Relaxed point defects in Be4Te3Se (P-4m2)

Each is one defect in a periodic cell, named by the atoms that it adds and removes. Nearby atoms may have rearranged, and its site needn't be the most stable one. Unless it was free, the lattice is the bulk crystal's, which may come from another functional.

Bi in place of one Se atom (Be64BiSe15Te48, charge -1), relaxed in r2SCAN:
128
Lattice="7.84 7.84 -11.0489 7.84 -7.84 -11.0489 -7.84 7.84 -11.0489" pbc="T T T"
Te 5.855 5.865 -30.309
Te 5.856 9.813 -30.309
Be 5.753 7.839 -28.9
Be 3.924 5.882 -26.401
Be 3.925 9.797 -26.401
Be 7.841 5.754 -26.339
Te 5.865 5.854 -24.937
Te 9.818 5.854 -24.938
Be 1.956 3.921 -23.53
Be 5.864 3.917 -23.518
Be 9.817 3.918 -23.518
Be 1.958 7.84 -23.531
Be 5.884 7.84 -23.54
Be 1.957 11.758 -23.531
Te 0.001 3.919 -22.095
Te 3.914 3.926 -22.098
Te 7.841 3.918 -22.095
Te 0.001 7.84 -22.097
Te 3.92 7.84 -22.102
Te 0.001 11.761 -22.095
Te 3.915 11.753 -22.099
Be 0.001 1.954 -20.652
Be 3.923 1.977 -20.675
Be 7.84 1.962 -20.66
Be 11.759 1.977 -20.674
Be 0.001 5.88 -20.659
Be 3.918 5.884 -20.661
Be 7.841 5.878 -20.66
Be 0.001 9.799 -20.659
Be 3.918 9.795 -20.661
Be 0 13.725 -20.652
Te 1.986 -1.976 -19.261
Te 1.987 1.974 -19.26
Te 5.884 -1.959 -19.235
Te 9.798 -1.959 -19.234
Te 5.884 1.958 -19.234
Te 9.797 1.958 -19.235
Te -1.96 5.881 -19.231
Te 1.962 5.881 -19.232
Te 5.879 5.879 -19.229
Te -1.96 9.797 -19.232
Te 1.962 9.799 -19.232
Be 2.088 -0.001 -17.853
Be 5.9 -0.001 -17.778
Be 9.78 0 -17.778
Be -1.958 3.914 -17.791
Be 1.958 3.914 -17.791
Be 5.88 3.914 -17.792
Be 9.801 3.914 -17.791
Be -1.959 7.839 -17.793
Be 1.959 7.839 -17.794
Be 5.879 7.839 -17.791
Be -1.958 11.764 -17.791
Be 1.958 11.764 -17.791
Bi 0.001 0.001 -16.575
Se 3.985 0.001 -16.571
Se 7.84 0 -16.566
Se 11.695 0 -16.571
Se 3.925 3.924 -16.575
Se 7.84 3.921 -16.572
Se 0 3.98 -16.579
Se 0 7.84 -16.581
Se 3.921 7.84 -16.577
Se 0 11.7 -16.579
Be 3.918 -1.958 -15.353
Be 3.918 1.958 -15.353
Be -3.913 5.879 -15.352
Be 0.002 5.897 -15.368
Be 3.916 5.879 -15.353
Be 7.841 5.879 -15.353
Be -3.913 9.8 -15.353
Be 0.002 9.782 -15.368
Be 3.916 9.8 -15.352
Be 7.841 -1.961 -15.349
Be 7.841 1.96 -15.349
Be 0.002 2.086 -15.29
Te 5.882 -1.961 -13.915
Te 9.799 -1.961 -13.915
Te -1.974 1.986 -13.888
Te 1.978 1.986 -13.887
Te 5.883 1.961 -13.915
Te 9.8 1.96 -13.915
Te -1.955 5.883 -13.915
Te 1.96 5.884 -13.915
Te 5.881 5.879 -13.92
Te -1.956 9.797 -13.915
Te 1.959 9.797 -13.916
Be 5.885 -3.919 -12.481
Be 1.956 0 -12.49
Be 5.883 0 -12.482
Be -1.976 3.922 -12.469
Be 1.976 3.923 -12.469
Be 5.885 3.918 -12.481
Be -5.877 7.84 -12.483
Be -1.962 7.84 -12.484
Be 1.962 7.84 -12.484
Be 5.878 7.84 -12.483
Te 3.921 0 -11.053
Te 3.927 3.914 -11.05
Te -3.917 7.84 -11.054
Te 3.918 7.84 -11.054
Te 3.927 -3.914 -11.05
Te 0 0.001 -11.045
Te 0 3.922 -11.046
Te 0 7.84 -11.05
Be 3.924 -1.956 -9.612
Be 0.001 1.962 -9.611
Be 3.924 1.955 -9.612
Be -3.917 5.863 -9.626
Be 0.001 5.877 -9.611
Be 3.918 5.863 -9.626
Te 1.962 -1.962 -8.18
Te -1.961 1.96 -8.18
Te 1.963 1.96 -8.18
Be 1.961 -0.001 -6.743
Be -1.961 3.925 -6.743
Be 1.96 3.924 -6.742
Se 3.915 -3.916 -5.524
Se 0 0 -5.525
Se 3.919 0 -5.528
Se -3.915 3.916 -5.525
Se 0 3.919 -5.523
Se 3.915 3.916 -5.525
Be 0.002 1.961 -4.304
Te 1.962 -1.961 -2.871
Te -1.958 1.961 -2.871
Te 1.962 1.961 -2.872
Te 0.001 0 -0.006

Bi in place of one Se atom (Be64BiSe15Te48, atomic moments summing to 0.7 μB), relaxed in r2SCAN:
128
Lattice="7.84 7.84 -11.0489 7.84 -7.84 -11.0489 -7.84 7.84 -11.0489" pbc="T T T"
Te 7.838 7.84 -33.135
Te 5.848 5.872 -30.283
Te 5.847 9.809 -30.283
Be 5.646 7.841 -28.865
Bi 7.828 7.836 -27.624
Be 7.846 5.642 -26.378
Be 3.905 5.869 -26.402
Be 3.905 9.81 -26.403
Te 5.874 5.854 -24.974
Te 9.805 5.851 -24.97
Be 5.895 7.839 -23.559
Be 1.954 3.914 -23.522
Be 5.867 3.911 -23.526
Be 9.81 3.912 -23.523
Be 1.961 7.839 -23.535
Be 1.954 11.765 -23.523
Te 3.91 0 -22.095
Te -0.003 3.909 -22.083
Te 3.918 3.921 -22.1
Te 7.835 3.922 -22.107
Te 11.756 3.92 -22.101
Te 3.931 7.84 -22.118
Te -0.002 11.77 -22.083
Te 3.917 11.759 -22.1
Be 3.925 1.971 -20.667
Be 7.837 1.966 -20.664
Be 11.748 1.973 -20.669
Be 0 5.88 -20.658
Be 3.925 5.885 -20.67
Be 7.838 5.883 -20.668
Be 0 9.799 -20.658
Be 3.925 9.795 -20.67
Be -0.007 1.945 -20.636
Be -0.007 13.734 -20.636
Te 1.979 -1.968 -19.227
Te 5.881 -1.962 -19.233
Te 9.79 -1.962 -19.233
Te 1.979 1.97 -19.228
Te 5.881 1.965 -19.233
Te 9.79 1.963 -19.233
Te -1.969 5.888 -19.242
Te 1.968 5.89 -19.241
Te 5.88 5.881 -19.237
Te 9.795 5.883 -19.238
Te -1.969 9.793 -19.242
Te 1.968 9.791 -19.241
Be 2.197 0.002 -17.812
Be 5.926 0.001 -17.79
Be 9.749 0 -17.789
Be -1.974 3.933 -17.794
Be 1.971 3.937 -17.791
Be 5.88 3.925 -17.789
Be 9.796 3.924 -17.792
Be -1.965 7.84 -17.789
Be 1.963 7.84 -17.786
Be 5.88 7.84 -17.791
Be -1.974 11.747 -17.794
Be 1.97 11.743 -17.791
Se 4.025 0 -16.554
Se 7.836 0 -16.566
Se 11.648 0 -16.557
Se 3.924 3.927 -16.572
Se 7.839 3.922 -16.576
Se 11.753 3.925 -16.575
Se 0 4.03 -16.593
Se -0.001 7.84 -16.58
Se 3.923 7.84 -16.569
Se -0.001 11.651 -16.591
Se 3.923 11.753 -16.572
Be 7.839 -1.964 -15.354
Be 7.839 1.964 -15.354
Be -3.928 5.882 -15.355
Be -0.003 5.928 -15.353
Be 3.923 5.883 -15.351
Be 7.838 5.88 -15.354
Be -3.928 9.798 -15.355
Be -0.004 9.752 -15.352
Be 3.923 9.797 -15.351
Be 3.933 -1.974 -15.347
Be 3.933 1.974 -15.348
Be 0.006 2.198 -15.331
Te 5.886 -1.968 -13.91
Te 9.79 -1.97 -13.911
Te -1.966 1.985 -13.927
Te 1.965 1.987 -13.921
Te 5.886 1.968 -13.91
Te 9.791 1.969 -13.911
Te -1.969 5.885 -13.92
Te 1.96 5.885 -13.919
Te 5.88 5.883 -13.914
Te 9.794 5.882 -13.915
Te -1.97 9.795 -13.92
Te 1.959 9.795 -13.919
Te 5.88 9.797 -13.914
Be 5.882 -3.926 -12.473
Be 1.944 -0.001 -12.508
Be 5.882 0 -12.483
Be -1.973 3.929 -12.477
Be 1.969 3.929 -12.475
Be 5.883 3.926 -12.474
Be -5.887 7.84 -12.477
Be -1.97 7.84 -12.478
Be 1.961 7.84 -12.479
Be 5.881 7.84 -12.475
Te -0.001 0 -11.064
Te 3.907 -0.001 -11.07
Te 7.842 -0.001 -11.051
Te -0.005 3.919 -11.058
Te 3.917 3.919 -11.052
Te -0.006 7.84 -11.051
Te 3.918 7.841 -11.048
Be 3.913 -1.956 -9.621
Be -0.002 1.957 -9.619
Be 3.913 1.954 -9.621
Be -3.915 5.869 -9.618
Be -0.004 5.874 -9.615
Be 3.908 5.868 -9.621
Te -1.959 1.96 -8.188
Te 1.955 1.958 -8.189
Be 1.957 0 -6.742
Be -1.96 3.916 -6.74
Be 1.956 3.915 -6.743
Se -0.001 0 -5.524
Se 3.916 0 -5.523
Se -0.001 3.918 -5.527
Se 3.913 3.916 -5.527
Be -0.002 1.959 -4.305
Te 1.955 1.958 -2.866
